Relaxed crystal structures

Nb2Sn (Cmcm), relaxed in r2SCAN:
{"group": "Cmcm", "cell": {"a": 4.707, "b": 10.131, "c": 4.856}, "sites": [["Nb", "4c", 0, 0.0913, 0.25], ["Sn", "4c", 0, 0.4082, 0.25], ["Nb", "4c", 0, 0.7522, 0.25]]}

NbMoSn (Cmcm), relaxed in r2SCAN:
{"group": "Cmcm", "cell": {"a": 4.847, "b": 9.191, "c": 4.875}, "sites": [["Nb", "4c", 0, 0.074, 0.25], ["Mo", "4c", 0, 0.4302, 0.25], ["Sn", "4c", 0, 0.7503, 0.25]]}

TiMoSn (Cmcm), relaxed in r2SCAN:
{"group": "Cmcm", "cell": {"a": 4.861, "b": 8.935, "c": 4.849}, "sites": [["Ti", "4c", 0, 0.0778, 0.25], ["Mo", "4c", 0, 0.4317, 0.25], ["Sn", "4c", 0, 0.7535, 0.25]]}

TaNbSn (I4mm), relaxed in r2SCAN:
{"group": "I4mm", "cell": {"a": 3.546, "c": 9.09}, "sites": [["Sn", "2a", 0, 0, 0], ["Nb", "2a", 0, 0, 0.3267], ["Ta", "2a", 0, 0, 0.6737]]}

TaNbSn (Fdd2), relaxed in r2SCAN:
{"group": "Fdd2", "cell": {"a": 5.22, "b": 10.026, "c": 8.771}, "sites": [["Sn", "8a", 0, 0, 0], ["Nb", "8a", 0, 0, 0.3392], ["Ta", "8a", 0, 0, 0.6609]]}

TaNbSn (P3112), relaxed in r2SCAN:
{"group": "P3_112", "cell": {"a": 5.138, "c": 7.548}, "sites": [["Sn", "3a", 0.5006, 0.4994, "1/3"], ["Nb", "3a", 0.1613, 0.8387, "1/3"], ["Ta", "3a", 0.8388, 0.1612, "1/3"]]}
